Relaxed surfaces of HfMoN (P4/nmm)

Miller indices refer to the conventional cell with roughly a = 3.2 Å, c = 7.8 Å. A slab's termination, or an adsorbate's site, needn't be the most stable one. Unless it was free, the lattice is the bulk crystal's, which may come from another functional.

A (001) slab (4 Hf, 4 Mo and 4 N atoms), relaxed in r2SCAN:
12
Lattice="3.1782 0 0 0 3.1782 0 0 0 28.5859" pbc="T T F"
N 0.795 0.795 7.481
Hf 2.384 2.384 7.788
Mo 0.795 0.795 9.722
Mo 2.384 2.384 11.057
Hf 0.795 0.795 13.063
N 2.384 2.384 13.277
N 0.795 0.795 15.309
Hf 2.384 2.384 15.522
Mo 0.795 0.795 17.529
Mo 2.384 2.384 18.864
Hf 0.795 0.795 20.798
N 2.384 2.384 21.105
